Relaxed point defects in InTaO4 (P2/c)

Each is one defect in a periodic cell, named by the atoms that it adds and removes. Nearby atoms may have rearranged, and its site needn't be the most stable one. Unless it was free, the lattice is the bulk crystal's, which may come from another functional.

One interstitial B atom (BIn16O64Ta16, charge +1), loosely relaxed in r2SCAN:
97
Lattice="9.6849 -5.7991 0.0099 -9.6849 -5.7991 -0.0099 0.2475 -5.7991 -10.3331" pbc="T T T"
O -3.197 -15.096 -10.09
O 1.645 -15.091 -9.953
O -3.194 -9.263 -10.003
O 1.632 -9.302 -9.984
O -3.403 -12.257 -9.865
O 1.413 -12.269 -9.828
O 6.28 -12.266 -9.817
O 1.378 -6.525 -9.823
Ta -2.133 -13.475 -9.166
In -4.665 -10.441 -9.154
In 0.266 -16.401 -9.062
Ta 2.626 -7.716 -9.058
Ta 2.646 -13.452 -9.02
In 0.217 -10.572 -9.041
In 5.092 -10.527 -9.034
Ta -2.16 -7.657 -9.048
O -5.88 -12.147 -8.51
O -0.933 -12.3 -8.274
O 3.887 -12.241 -8.258
O -0.937 -6.466 -8.246
O -1.079 -15.116 -8.11
O -6.014 -9.237 -8.058
O -1.12 -9.247 -8.068
O 3.703 -9.235 -8.016
O 6.506 -8.233 -7.661
O 1.569 -13.858 -7.405
O -3.469 -10.794 -7.387
O -3.247 -8.062 -7.438
O 1.672 -8.04 -7.328
O 1.352 -10.881 -7.218
O 6.208 -10.911 -7.233
O 1.349 -5.1 -7.225
In -4.633 -12.519 -6.916
Ta 7.472 -9.674 -6.58
In 0.133 -12.635 -6.451
Ta -7.108 -9.685 -6.466
Ta -2.251 -9.668 -6.482
In -4.682 -6.824 -6.471
Ta 2.573 -9.718 -6.44
In 0.165 -6.809 -6.445
O -5.878 -10.868 -5.688
O -1.066 -10.929 -5.677
O 3.798 -10.929 -5.665
O -1.051 -5.056 -5.668
O -6.1 -8.08 -5.483
O -1.252 -8.094 -5.503
O 8.323 -8.077 -5.485
O 3.782 -8.248 -5.077
B 5.181 -7.917 -5.149
O 6.062 -9.119 -4.965
O -8.222 -9.267 -4.856
O -3.352 -9.333 -4.861
O 1.516 -9.249 -4.837
O -3.577 -6.474 -4.651
O 1.243 -12.284 -4.647
O 1.281 -6.499 -4.649
O 5.827 -6.858 -4.341
In -4.799 -10.601 -3.898
In 0.114 -10.539 -3.901
Ta -7.192 -7.699 -3.884
Ta -2.342 -7.693 -3.883
In 0.116 -4.795 -3.887
In 4.857 -10.614 -3.831
Ta 2.448 -7.677 -3.727
Ta 7.458 -7.738 -3.737
O -1.1 -12.245 -3.082
O -5.958 -6.516 -3.074
O -1.101 -6.494 -3.108
O -1.311 -9.305 -2.956
O 3.641 -6.436 -2.968
O -1.353 -3.533 -2.953
O -6.176 -9.301 -2.92
O 3.523 -9.29 -2.798
O -3.408 -8.133 -2.28
O 1.409 -2.332 -2.254
O 6.31 -8.153 -2.155
O 1.382 -8.142 -2.181
O 1.197 -10.918 -2.076
O -3.635 -5.125 -2.083
O 1.191 -5.109 -2.066
O 6.06 -5.15 -2.126
Ta -2.375 -9.761 -1.344
In -4.806 -6.881 -1.29
In 0.017 -6.802 -1.287
In 4.879 -6.842 -1.257
Ta -2.42 -3.942 -1.258
Ta 2.463 -3.931 -1.29
In 0.054 -1.042 -1.28
Ta 2.427 -9.745 -1.244
O -5.989 -5.149 -0.572
O -1.148 -10.945 -0.523
O -1.157 -5.128 -0.494
O 3.7 -5.108 -0.484
O -1.315 -8.166 -0.408
O 3.497 -8.138 -0.276
O -1.34 -2.332 -0.331
O 3.476 -2.348 -0.326

One interstitial B atom (BIn16O64Ta16, charge +2, atomic moments summing to 0.8 μB), loosely relaxed in r2SCAN:
97
Lattice="9.6849 -5.7991 0.0099 -9.6849 -5.7991 -0.0099 0.2475 -5.7991 -10.3331" pbc="T T T"
O -3.211 -15.101 -10.011
O 1.641 -15.103 -10.019
O 1.6 -9.286 -10.003
O -3.179 -9.335 -9.907
O -3.438 -12.293 -9.836
O 1.425 -12.303 -9.79
O 6.253 -12.268 -9.813
O 1.385 -6.481 -9.807
Ta -2.191 -13.482 -9.065
Ta 2.692 -13.512 -9.076
In -4.652 -10.597 -9.066
Ta -2.171 -7.653 -9.097
In 0.229 -16.341 -9.023
In 0.216 -10.567 -9.033
In 5.047 -10.55 -9.041
Ta 2.607 -7.696 -9.044
O -5.835 -12.278 -8.297
O 3.882 -12.283 -8.255
O -0.957 -12.296 -8.238
O -0.981 -6.469 -8.234
O -5.994 -9.304 -8.071
O 3.651 -9.286 -8.069
O -1.179 -15.06 -8.04
O -1.162 -9.253 -8.036
O 1.595 -13.993 -7.48
O -3.327 -8.054 -7.442
O 1.563 -8.095 -7.404
O 6.358 -8.109 -7.448
O -3.508 -10.888 -7.234
O 1.311 -10.871 -7.221
O 6.184 -10.905 -7.223
O 1.351 -5.132 -7.23
In 0.367 -12.658 -6.57
Ta -7.088 -9.74 -6.468
Ta 7.361 -9.688 -6.483
Ta -2.401 -9.515 -6.549
In 4.923 -6.846 -6.511
Ta 2.579 -9.676 -6.448
In -4.744 -6.804 -6.437
In 0.147 -6.814 -6.444
O -5.84 -10.934 -5.672
O 3.811 -10.893 -5.665
O -1.024 -4.981 -5.658
O -1.428 -13.43 -5.646
O -1.26 -11.046 -5.632
O -6.113 -8.117 -5.501
O -1.237 -8.142 -5.484
O 3.611 -8.126 -5.485
B -2.037 -12.187 -5.429
O -3.317 -12.22 -4.857
O -8.222 -9.275 -4.884
O -3.381 -9.259 -4.858
O 1.48 -9.289 -4.832
O 6.371 -9.239 -4.801
O 1.248 -12.284 -4.677
O -3.544 -6.484 -4.676
O 1.294 -6.498 -4.659
In 0.11 -10.58 -3.85
In 4.934 -10.589 -3.861
In -4.75 -10.534 -3.875
Ta -7.19 -7.701 -3.879
Ta 2.527 -7.702 -3.859
In 0.142 -4.811 -3.853
Ta -2.329 -7.688 -3.848
Ta 7.373 -7.907 -3.597
O 3.842 -6.515 -3.161
O -1.092 -12.332 -3.079
O -5.94 -6.511 -3.115
O -1.068 -6.515 -3.088
O -6.182 -9.295 -2.928
O -1.319 -9.321 -2.929
O 3.533 -9.305 -2.925
O -1.257 -3.593 -2.786
O -3.406 -8.124 -2.258
O 1.416 -2.323 -2.262
O 1.467 -8.1 -2.243
O 1.226 -10.928 -2.073
O 6.207 -8.195 -2.062
O -3.623 -5.161 -2.077
O 6.076 -5.133 -2.104
O 1.234 -5.144 -2.046
Ta -2.384 -9.733 -1.291
Ta 2.464 -9.728 -1.298
In -4.829 -6.866 -1.298
In 0.052 -6.85 -1.264
In 4.849 -6.792 -1.276
Ta 2.44 -3.901 -1.283
In 0.049 -1.025 -1.274
Ta -2.426 -4 -1.202
O -1.151 -10.919 -0.491
O -5.986 -5.132 -0.541
O 3.689 -5.104 -0.51
O -1.163 -5.181 -0.444
O -1.361 -8.13 -0.327
O 3.507 -8.136 -0.332
O -1.363 -2.324 -0.325
O 3.454 -2.318 -0.321

One interstitial C atom (CIn16O64Ta16, charge +2), loosely relaxed in r2SCAN:
97
Lattice="9.6849 -5.7991 0.0099 -9.6849 -5.7991 -0.0099 0.2475 -5.7991 -10.3331" pbc="T T T"
O -3.196 -15.096 -10.088
O -3.195 -9.265 -9.998
O 1.637 -9.303 -9.964
O 1.64 -15.087 -9.948
O -3.412 -12.25 -9.865
O 1.407 -12.271 -9.823
O 6.279 -12.265 -9.819
O 1.391 -6.514 -9.816
Ta -2.14 -13.465 -9.184
In 0.264 -16.398 -9.059
In 0.202 -10.574 -9.051
In -4.664 -10.439 -9.145
Ta 2.62 -7.718 -9.055
Ta 2.641 -13.45 -9.013
In 5.09 -10.532 -9.034
Ta -2.159 -7.652 -9.05
O -5.863 -12.167 -8.464
O -0.938 -12.308 -8.277
O 3.881 -12.237 -8.246
O -0.938 -6.462 -8.241
O -1.101 -15.112 -8.123
O -6.009 -9.24 -8.054
O -1.123 -9.249 -8.069
O 3.728 -9.219 -7.994
O 6.489 -8.192 -7.643
O 1.572 -13.88 -7.394
O -3.459 -10.828 -7.365
O -3.246 -8.072 -7.439
O 1.672 -8.055 -7.324
O 1.35 -10.904 -7.238
O 6.206 -10.902 -7.23
O 1.35 -5.103 -7.22
In -4.592 -12.522 -6.93
Ta 7.477 -9.672 -6.599
In 0.128 -12.647 -6.455
Ta 2.565 -9.75 -6.467
Ta -7.091 -9.705 -6.466
Ta -2.241 -9.661 -6.478
In -4.681 -6.834 -6.465
In 0.166 -6.812 -6.444
O -5.833 -10.94 -5.738
O -1.053 -10.923 -5.677
O 3.8 -10.93 -5.663
O -1.058 -5.04 -5.666
O -6.083 -8.115 -5.47
O -1.246 -8.099 -5.499
O 8.295 -8.071 -5.48
C 5.194 -7.898 -5.221
O 3.864 -8.217 -5.056
O 6.004 -9.074 -4.984
O -8.197 -9.295 -4.851
O -3.353 -9.331 -4.864
O 1.58 -9.247 -4.838
O 1.24 -12.292 -4.656
O -3.576 -6.46 -4.648
O 1.289 -6.511 -4.649
O 5.764 -6.92 -4.365
In -4.82 -10.57 -3.904
In 0.129 -10.528 -3.907
Ta -7.2 -7.705 -3.882
Ta -2.346 -7.687 -3.878
In 0.119 -4.803 -3.886
In 4.828 -10.62 -3.822
Ta 2.456 -7.672 -3.708
Ta 7.469 -7.744 -3.721
O -1.103 -12.243 -3.085
O -5.971 -6.518 -3.071
O -1.101 -6.491 -3.109
O -1.309 -9.305 -2.956
O 3.638 -6.414 -2.972
O -1.365 -3.53 -2.973
O -6.178 -9.293 -2.906
O 3.524 -9.278 -2.785
O -3.412 -8.134 -2.281
O 1.401 -2.332 -2.253
O 1.387 -8.127 -2.181
O 6.314 -8.137 -2.155
O 6.069 -5.163 -2.161
O 1.197 -10.907 -2.08
O -3.648 -5.113 -2.085
O 1.185 -5.103 -2.061
Ta -2.38 -9.766 -1.353
In -4.814 -6.882 -1.293
In 0.014 -6.798 -1.286
In 4.871 -6.834 -1.255
Ta -2.432 -3.938 -1.252
Ta 2.458 -3.928 -1.282
In 0.058 -1.031 -1.275
Ta 2.43 -9.746 -1.229
O -5.998 -5.156 -0.553
O -1.151 -10.941 -0.523
O -1.168 -5.128 -0.501
O 3.7 -5.105 -0.482
O -1.325 -8.159 -0.413
O 3.493 -8.134 -0.27
O -1.339 -2.33 -0.332
O 3.472 -2.344 -0.316

One interstitial C atom (CIn16O64Ta16, charge +4), loosely relaxed in r2SCAN:
97
Lattice="9.6849 -5.7991 0.0099 -9.6849 -5.7991 -0.0099 0.2475 -5.7991 -10.3331" pbc="T T T"
O 1.546 -9.37 -10.056
O -3.219 -15.074 -10.012
O 1.656 -15.098 -9.972
O -3.192 -9.241 -10.04
O 1.393 -12.268 -9.847
O 6.259 -12.284 -9.802
O 1.404 -6.511 -9.803
O -3.529 -12.288 -9.712
Ta 2.677 -13.433 -9.153
Ta 2.437 -7.947 -9.155
In 0.202 -16.385 -9.106
Ta -2.195 -13.496 -9.078
In 0.13 -10.62 -9.02
In 5.081 -10.546 -9.041
In -4.539 -10.441 -9.038
Ta -2.179 -7.673 -9.047
O -1.017 -12.282 -8.231
O 3.865 -12.278 -8.247
O -0.902 -6.493 -8.242
O -1.105 -15.088 -8.095
O 3.654 -9.246 -8.073
O -1.241 -9.316 -8.05
O -6.032 -9.236 -8.049
O 3.558 -6.463 -7.918
O 6.439 -8.211 -7.475
O -3.319 -8.137 -7.456
O 1.475 -13.831 -7.447
O 1.493 -8.147 -7.438
O 6.256 -10.912 -7.278
O 1.695 -5.247 -7.28
O -3.635 -10.97 -7.176
O 1.326 -10.9 -7.242
C 2.907 -5.716 -7.1
Ta 7.503 -9.735 -6.476
In -4.585 -6.736 -6.492
In 0.066 -12.521 -6.419
Ta -2.351 -9.723 -6.449
Ta 2.574 -9.728 -6.432
Ta -7.131 -9.153 -6.41
In 0.055 -7.001 -6.399
In 5.222 -7.065 -6.337
O -6.165 -11.056 -6.045
O -0.903 -5.131 -5.756
O 3.838 -10.895 -5.668
O -1.091 -10.876 -5.635
O -1.363 -8.166 -5.461
O 3.583 -8.078 -5.511
O 8.453 -8.113 -5.504
O -6.033 -7.994 -5.441
O -8.204 -9.255 -4.851
O -3.482 -9.271 -4.859
O 6.351 -9.256 -4.903
O 1.502 -9.287 -4.837
O 1.288 -12.273 -4.654
O 1.275 -6.525 -4.696
O 6.145 -6.454 -4.588
O -3.563 -6.439 -4.649
In 0.073 -10.518 -3.854
In 4.976 -10.526 -3.86
Ta 2.516 -7.697 -3.852
Ta 7.412 -7.713 -3.852
In 0.094 -4.819 -3.898
In -4.661 -10.58 -3.773
Ta -2.39 -7.683 -3.835
Ta -7.206 -7.584 -3.737
O -1.059 -12.285 -3.118
O -1.111 -6.497 -3.113
O 3.766 -6.448 -3.136
O -6.182 -9.31 -2.99
O -5.946 -6.429 -3.02
O -1.356 -9.283 -2.914
O 3.543 -9.284 -2.891
O -1.284 -3.502 -2.937
O 6.298 -8.132 -2.275
O -3.473 -8.127 -2.244
O 1.443 -8.12 -2.243
O 1.447 -2.29 -2.191
O 1.229 -10.927 -2.07
O 1.232 -5.136 -2.112
O -3.626 -5.114 -2.047
O 6.08 -5.148 -2.005
Ta 2.493 -3.975 -1.365
Ta -2.389 -9.701 -1.282
Ta 2.463 -9.739 -1.288
In 4.928 -6.856 -1.298
In 0.023 -6.836 -1.319
Ta -2.364 -3.914 -1.308
In -0.009 -1.011 -1.296
In -4.803 -6.799 -1.229
O -1.153 -10.917 -0.527
O -1.166 -5.143 -0.516
O 3.695 -5.128 -0.513
O 3.489 -8.083 -0.357
O -6.005 -5.1 -0.403
O -1.375 -8.097 -0.345
O -1.344 -2.317 -0.317
O 3.46 -2.341 -0.295

One interstitial C atom (CIn16O64Ta16), loosely relaxed in r2SCAN:
97
Lattice="9.6849 -5.7991 0.0099 -9.6849 -5.7991 -0.0099 0.2475 -5.7991 -10.3331" pbc="T T T"
O -3.199 -15.091 -9.999
O 1.637 -15.089 -10.02
O -3.203 -9.284 -10.007
O 1.591 -9.284 -9.999
O -3.45 -12.303 -9.878
O 1.403 -12.289 -9.803
O 6.254 -12.29 -9.814
O 1.446 -6.478 -9.796
In -4.693 -10.568 -9.175
Ta -2.212 -13.495 -9.087
Ta -2.173 -7.676 -9.083
In 0.263 -16.367 -9.023
Ta 2.654 -13.493 -9.039
In 0.205 -10.581 -9.009
In 5.077 -10.568 -9.039
Ta 2.668 -7.703 -9.017
O -0.986 -12.3 -8.252
O -0.931 -6.497 -8.287
O -5.781 -12.31 -8.249
O 3.87 -12.282 -8.247
O -1.135 -15.099 -8.087
O -6.023 -9.301 -8.101
O 3.62 -9.338 -8.083
O -1.175 -9.274 -8.036
O 6.423 -8.197 -7.508
O 1.591 -13.937 -7.427
O -3.576 -10.731 -7.443
O 1.557 -8.127 -7.418
O -3.275 -8.019 -7.428
O 6.188 -10.913 -7.227
O 1.371 -5.126 -7.205
O 1.234 -10.902 -7.145
In 0.123 -12.751 -6.483
Ta -7.05 -9.735 -6.463
Ta 7.474 -9.724 -6.469
Ta -2.426 -9.605 -6.536
In 0.148 -6.883 -6.466
In 5.132 -6.802 -6.49
Ta 2.552 -9.708 -6.447
In -4.703 -6.779 -6.442
O -5.793 -10.906 -5.66
O 3.811 -10.881 -5.66
O -1.071 -5.247 -5.704
O -1.546 -11.241 -5.628
O -1.202 -8.232 -5.472
O -6.077 -8.097 -5.498
O 3.603 -8.084 -5.522
O 8.688 -8.396 -5.433
C -2.725 -12.162 -5.293
O -3.435 -9.211 -4.9
O 6.343 -9.213 -4.869
O -8.101 -9.325 -4.821
O 1.477 -9.301 -4.823
O 1.259 -12.276 -4.707
O -3.535 -6.47 -4.655
O 1.29 -6.497 -4.678
O 6.391 -6.075 -4.072
In 0.062 -10.616 -3.898
In 4.97 -10.531 -3.879
Ta -7.191 -7.667 -3.895
Ta -2.312 -7.695 -3.885
Ta 2.547 -7.674 -3.899
In 0.101 -4.775 -3.946
In -4.81 -10.43 -3.792
Ta 7.489 -7.772 -3.818
O -0.916 -12.387 -3.082
O -5.932 -6.463 -3.148
O -1.061 -6.519 -3.11
O 3.774 -6.467 -3.114
O -1.35 -9.363 -2.963
O 3.553 -9.262 -2.929
O -1.276 -3.573 -2.891
O -6.144 -9.198 -2.847
O -3.382 -8.108 -2.28
O 1.462 -8.073 -2.26
O 6.296 -8.133 -2.22
O 1.453 -2.284 -2.248
O 1.218 -10.877 -2.093
O -3.623 -5.122 -2.08
O 1.221 -5.093 -2.101
O 5.965 -5.025 -1.905
In -4.83 -6.866 -1.35
Ta -2.364 -9.715 -1.277
Ta 2.441 -9.674 -1.328
In 0.051 -6.8 -1.295
In 4.887 -6.831 -1.3
Ta -2.395 -3.928 -1.281
Ta 2.421 -3.905 -1.261
In 0.087 -1.02 -1.249
O -6.019 -5.132 -0.598
O -1.127 -10.92 -0.503
O -1.15 -5.123 -0.483
O 3.648 -5.12 -0.486
O -1.348 -8.113 -0.355
O 3.501 -8.116 -0.315
O -1.343 -2.316 -0.331
O 3.478 -2.314 -0.298

One interstitial C atom (CIn16O64Ta16, charge -2), loosely relaxed in r2SCAN:
97
Lattice="9.6849 -5.7991 0.0099 -9.6849 -5.7991 -0.0099 0.2475 -5.7991 -10.3331" pbc="T T T"
O -3.238 -15.094 -10.114
O 1.635 -15.106 -9.995
O -3.229 -9.307 -9.97
O 1.599 -9.308 -9.998
O -3.429 -12.295 -9.832
O 1.425 -12.3 -9.836
O 6.256 -12.298 -9.804
O 1.401 -6.505 -9.809
Ta -2.198 -13.539 -9.055
Ta 2.685 -13.488 -9.058
In 0.218 -16.373 -9.027
In -4.608 -10.624 -9.026
In 0.204 -10.603 -9.027
In 5.138 -10.513 -8.963
Ta -2.212 -7.704 -9.015
Ta 2.631 -7.709 -9.012
O -0.961 -12.338 -8.273
O 3.9 -12.292 -8.264
O -0.943 -6.519 -8.28
O -5.811 -12.329 -8.229
O -1.235 -15.117 -8.132
O -5.98 -9.317 -8.097
O -1.18 -9.319 -8.058
O 3.578 -9.344 -8.08
O 6.129 -8.344 -7.693
O 1.647 -13.923 -7.458
O -3.283 -8.162 -7.409
O 1.533 -8.107 -7.398
O -3.472 -10.974 -7.232
O 6.241 -11.014 -7.215
O 1.337 -10.93 -7.223
O 1.338 -5.093 -7.223
Ta -7.071 -9.711 -6.473
In -4.652 -6.822 -6.467
In 0.262 -12.652 -6.433
Ta -2.254 -9.747 -6.439
Ta 2.567 -9.707 -6.429
Ta 7.417 -9.603 -6.404
In 5.096 -6.903 -6.42
In 0.127 -6.82 -6.444
O -2.143 -13.393 -5.952
O -5.857 -10.928 -5.713
O -0.991 -10.9 -5.66
O 3.811 -10.905 -5.667
O -1.101 -5.24 -5.669
O -6.059 -8.111 -5.497
O -1.245 -8.144 -5.492
O 3.574 -8.11 -5.483
C 8.769 -8.282 -5.385
O 6.295 -9.366 -4.77
O -8.107 -9.328 -4.809
O -3.341 -9.325 -4.835
O 1.474 -9.296 -4.821
O 1.412 -12.219 -4.578
O -3.594 -6.537 -4.625
O 1.268 -6.496 -4.64
O 5.945 -6.497 -4.508
In -4.778 -10.589 -3.872
Ta -7.146 -7.721 -3.857
Ta -2.315 -7.701 -3.889
Ta 2.493 -7.695 -3.858
Ta 7.381 -7.713 -3.897
In 0.022 -4.729 -3.934
In 0.101 -10.602 -3.847
In 4.921 -10.616 -3.832
O -5.895 -6.531 -3.056
O -1.097 -6.494 -3.091
O -1.13 -12.251 -3.049
O 3.667 -6.485 -3.015
O -6.116 -9.305 -2.859
O -1.281 -9.289 -2.922
O 3.515 -9.316 -2.904
O -1.293 -3.495 -2.821
O -3.387 -8.132 -2.276
O 1.418 -8.128 -2.239
O 6.291 -8.139 -2.197
O 1.449 -2.312 -2.237
O 1.201 -5.09 -2.093
O 6.053 -5.12 -2.055
O 1.215 -10.93 -2.033
O -3.632 -5.145 -2.041
Ta -2.37 -9.737 -1.326
Ta 2.461 -9.73 -1.275
In -4.787 -6.891 -1.271
In 0.027 -6.814 -1.301
In 4.903 -6.83 -1.283
Ta -2.415 -3.916 -1.27
Ta 2.451 -3.943 -1.26
In 0.009 -1.068 -1.279
O -1.139 -10.917 -0.497
O -5.993 -5.135 -0.504
O -1.155 -5.125 -0.491
O 3.698 -5.11 -0.449
O -1.373 -8.116 -0.346
O 3.498 -8.13 -0.339
O -1.368 -2.334 -0.28
O 3.457 -2.32 -0.296

One interstitial C atom (CIn16O64Ta16, charge -1, atomic moments summing to 0.7 μB), loosely relaxed in r2SCAN:
97
Lattice="9.6849 -5.7991 0.0099 -9.6849 -5.7991 -0.0099 0.2475 -5.7991 -10.3331" pbc="T T T"
O -3.225 -15.11 -10.068
O 1.635 -15.112 -10
O -3.228 -9.313 -9.964
O 1.603 -9.3 -9.998
O -3.428 -12.298 -9.831
O 1.425 -12.308 -9.83
O 6.247 -12.298 -9.801
O 1.397 -6.505 -9.812
Ta 2.688 -13.501 -9.069
In 0.216 -16.371 -9.03
Ta -2.201 -13.523 -9.043
In -4.612 -10.62 -9.024
In 0.208 -10.587 -9.042
In 5.088 -10.536 -9.01
Ta -2.21 -7.705 -9.024
Ta 2.633 -7.7 -9.017
O -0.955 -12.324 -8.277
O 3.904 -12.3 -8.264
O -0.962 -6.502 -8.265
O -5.808 -12.318 -8.234
O -1.216 -15.103 -8.074
O -5.978 -9.317 -8.088
O -1.177 -9.306 -8.065
O 3.612 -9.324 -8.079
O 6.171 -8.303 -7.634
O 1.648 -13.94 -7.468
O -3.278 -8.14 -7.408
O 1.549 -8.104 -7.402
O 1.369 -10.906 -7.259
O -3.465 -10.965 -7.228
O 6.207 -10.984 -7.222
O 1.339 -5.107 -7.23
In 0.33 -12.602 -6.492
Ta -7.078 -9.724 -6.472
In -4.682 -6.856 -6.461
Ta -2.245 -9.735 -6.444
Ta 2.59 -9.692 -6.432
Ta 7.36 -9.694 -6.445
In 5.073 -6.875 -6.42
In 0.141 -6.824 -6.449
O -2.059 -13.375 -5.91
O -5.857 -10.93 -5.702
O -0.968 -10.877 -5.678
O 3.826 -10.909 -5.677
O -1.069 -5.149 -5.692
O -6.073 -8.126 -5.491
O -1.252 -8.114 -5.494
O 3.584 -8.111 -5.479
C -0.891 -13.942 -5.378
O 6.324 -9.372 -4.787
O -8.123 -9.334 -4.814
O -3.335 -9.326 -4.831
O 1.482 -9.298 -4.831
O 1.406 -12.219 -4.591
O -3.58 -6.528 -4.648
O 1.258 -6.497 -4.639
O 5.948 -6.506 -4.506
In -4.777 -10.585 -3.865
In 0.099 -10.601 -3.853
Ta -7.158 -7.724 -3.859
Ta -2.322 -7.71 -3.88
Ta 2.49 -7.7 -3.856
In 0.048 -4.742 -3.892
In 4.916 -10.627 -3.836
Ta 7.324 -7.733 -3.844
O -1.133 -12.284 -3.074
O -5.9 -6.54 -3.065
O -1.097 -6.499 -3.095
O 3.668 -6.489 -3.025
O -6.127 -9.308 -2.862
O -1.289 -9.298 -2.914
O 3.515 -9.323 -2.91
O -1.323 -3.522 -2.823
O -3.392 -8.134 -2.262
O 6.263 -8.153 -2.187
O 1.419 -8.138 -2.241
O 1.431 -2.324 -2.245
O 1.195 -5.106 -2.072
O 1.209 -10.939 -2.043
O -3.639 -5.151 -2.048
O 6.049 -5.125 -2.046
Ta -2.378 -9.738 -1.31
Ta 2.458 -9.744 -1.281
In -4.799 -6.888 -1.271
In 0.027 -6.84 -1.293
In 4.883 -6.832 -1.281
Ta -2.417 -3.945 -1.254
Ta 2.443 -3.937 -1.265
In 0.008 -1.066 -1.281
O -1.144 -10.926 -0.497
O -5.996 -5.144 -0.504
O -1.159 -5.147 -0.489
O 3.68 -5.127 -0.467
O -1.371 -8.13 -0.326
O 3.5 -8.146 -0.342
O -1.374 -2.339 -0.293
O 3.461 -2.329 -0.299

One interstitial C atom (CIn16O64Ta16, charge +1, atomic moments summing to 0.8 μB), loosely relaxed in r2SCAN:
97
Lattice="9.6849 -5.7991 0.0099 -9.6849 -5.7991 -0.0099 0.2475 -5.7991 -10.3331" pbc="T T T"
O -3.205 -15.089 -9.997
O 1.644 -15.092 -10.021
O -3.206 -9.294 -9.998
O 1.585 -9.287 -9.994
O -3.446 -12.297 -9.867
O 1.402 -12.298 -9.794
O 6.255 -12.282 -9.836
O 1.43 -6.481 -9.795
Ta -2.211 -13.493 -9.083
In -4.683 -10.584 -9.138
Ta -2.165 -7.654 -9.106
In 0.265 -16.361 -9.027
Ta 2.664 -13.5 -9.045
In 0.209 -10.591 -9.006
In 5.063 -10.568 -9.046
Ta 2.652 -7.706 -9.02
O -5.792 -12.31 -8.258
O -0.944 -6.489 -8.276
O -0.986 -12.305 -8.233
O 3.869 -12.279 -8.249
O -1.146 -15.102 -8.084
O -6.007 -9.302 -8.09
O -1.183 -9.267 -8.056
O 3.62 -9.333 -8.079
O 6.418 -8.18 -7.484
O -3.302 -8.016 -7.452
O 1.601 -13.955 -7.43
O -3.573 -10.78 -7.364
O 1.554 -8.128 -7.413
O 6.182 -10.918 -7.233
O 1.374 -5.128 -7.21
O 1.229 -10.906 -7.143
Ta -2.435 -9.533 -6.564
In 0.157 -12.76 -6.495
Ta -7.046 -9.744 -6.459
Ta 7.466 -9.741 -6.483
In 0.157 -6.87 -6.462
In 5.088 -6.844 -6.501
Ta 2.547 -9.71 -6.449
In -4.725 -6.775 -6.436
O -5.775 -10.928 -5.666
O 3.802 -10.886 -5.656
O -1.061 -5.222 -5.688
O -1.543 -11.195 -5.607
O -1.21 -8.214 -5.482
O -6.081 -8.107 -5.488
O 3.618 -8.096 -5.517
O 8.656 -8.36 -5.435
C -2.65 -12.073 -5.318
O -3.431 -9.203 -4.902
O 6.334 -9.197 -4.877
O -8.112 -9.329 -4.828
O 1.484 -9.296 -4.821
O 1.238 -12.279 -4.701
O -3.535 -6.464 -4.661
O 1.304 -6.502 -4.679
O -3.241 -11.847 -4.159
In 0.072 -10.602 -3.884
In 4.961 -10.539 -3.881
Ta -7.2 -7.668 -3.889
Ta -2.316 -7.688 -3.876
Ta 2.556 -7.679 -3.89
In 0.126 -4.803 -3.928
In -4.815 -10.408 -3.797
Ta 7.512 -7.849 -3.806
O -0.951 -12.394 -3.091
O -5.943 -6.466 -3.141
O -1.059 -6.519 -3.102
O 3.807 -6.468 -3.138
O -1.35 -9.355 -2.959
O 3.564 -9.262 -2.922
O -1.275 -3.577 -2.892
O -6.161 -9.197 -2.848
O -3.388 -8.104 -2.277
O 1.474 -8.075 -2.258
O 1.433 -2.293 -2.253
O 6.308 -8.14 -2.242
O 1.222 -10.883 -2.091
O -3.622 -5.125 -2.085
O 1.221 -5.106 -2.089
O 5.974 -5.032 -1.943
Ta -2.372 -9.714 -1.278
Ta 2.454 -9.683 -1.32
In -4.838 -6.865 -1.341
In 0.058 -6.817 -1.288
In 4.883 -6.827 -1.312
Ta -2.407 -3.949 -1.256
Ta 2.417 -3.905 -1.257
In 0.085 -1.012 -1.256
O -6.006 -5.131 -0.58
O -1.134 -10.919 -0.504
O -1.151 -5.129 -0.479
O 3.65 -5.12 -0.497
O -1.353 -8.112 -0.346
O 3.508 -8.116 -0.32
O -1.355 -2.31 -0.348
O 3.468 -2.315 -0.299
